Relaxed crystal structures

Fe5B2P (I4/mcm), relaxed in PBE:
{"group": "I4/mcm", "cell": {"a": 5.443, "c": 10.314}, "sites": [["Fe", "4c", 0, 0, 0], ["Fe", "16l", 0.1715, 0.6715, 0.1383], ["B", "8h", 0.3813, 0.8813, 0], ["P", "4a", 0, 0, 0.25]]}

Fe3CoP2 (Pmc21), relaxed in PBE:
{"group": "Pmc2_1", "cell": {"a": 3.555, "b": 6.528, "c": 5.608}, "sites": [["Co", "2a", 0, 0.819, 0.858], ["Fe", "2b", 0.5, 0.6852, 0.1431], ["Fe", "2a", 0, 0.4188, 0.9749], ["Fe", "2b", 0.5, 0.0842, 0.0322], ["P", "2a", 0, 0.866, 0.2474], ["P", "2b", 0.5, 0.6292, 0.7579]]}

Fe6SiP2 (P-62m), relaxed in PBE:
{"group": "P-62m", "cell": {"a": 5.801, "c": 3.516}, "sites": [["Fe", "3f", 0.2592, 0, 0], ["Fe", "3g", 0.5813, 0, 0.5], ["P", "2c", "1/3", "2/3", 0], ["Si", "1b", 0, 0, 0.5]]}

Fe6Si2P (P-62m), relaxed in PBE:
{"group": "P-62m", "cell": {"a": 6.254, "c": 3.041}, "sites": [["Fe", "3f", 0.2599, 0, 0], ["Fe", "3g", 0.6069, 0, 0.5], ["Si", "2c", "1/3", "2/3", 0], ["P", "1b", 0, 0, 0.5]]}

Fe6SiP2 (P-6), relaxed in PBE:
{"group": "P-6", "cell": {"a": 6.053, "c": 3.202}, "sites": [["Fe", "3j", 0.2624, 0.0079, 0], ["Fe", "3k", 0.6022, 0.0025, 0.5], ["Si", "1c", "1/3", "2/3", 0], ["P", "1e", "2/3", "1/3", 0], ["P", "1b", 0, 0, 0.5]]}
